Relaxed structures from a DFT study of perovskite LaAlO3; (001) film at -3% biaxial strain

They can include metastable forms, forms that only their symmetry keeps from distorting, and reference structures, such as a clean host or a free molecule. Many lattices were held, and may come from another functional. Learned potentials proposed many of the starting structures, and made any amorphous part.

A crystal, started in the perovskite structure (LaAlO3), loosely relaxed in PBEsol while clamped as a (001) film:
{"group": "P4/mmm", "cell": {"a": 3.666, "c": 3.853}, "sites": [["Al", "1b", 0, 0, 0.5], ["La", "1c", 0.5, 0.5, 0], ["O", "1a", 0, 0, 0], ["O", "2e", 0, 0.5, 0.5]]}

A crystal, started in the perovskite structure (LaAlO3), relaxed in PBEsol while clamped as a (001) film:
{"group": "I4/mcm", "cell": {"a": 5.184, "c": 7.767}, "sites": [["Al", "4c", 0, 0, 0], ["La", "4b", 0, 0.5, 0.25], ["O", "4a", 0, 0, 0.25], ["O", "8h", 0.215, 0.285, 0]]}

A crystal, started in the perovskite structure (LaAlO3), relaxed in r2SCAN+rVV10 while clamped as a (001) film:
{"group": "I4/mcm", "cell": {"a": 5.186, "c": 7.768}, "sites": [["Al", "4c", 0, 0, 0], ["La", "4b", 0, 0.5, 0.25], ["O", "4a", 0, 0, 0.25], ["O", "8h", 0.2213, 0.2787, 0]]}

A crystal, started in the perovskite structure (LaAlO3), relaxed in LDA while clamped as a (001) film:
{"group": "I4/mcm", "cell": {"a": 5.142, "c": 7.705}, "sites": [["Al", "4c", 0, 0, 0], ["La", "4b", 0, 0.5, 0.25], ["O", "4a", 0, 0, 0.25], ["O", "8h", 0.2168, 0.2832, 0]]}
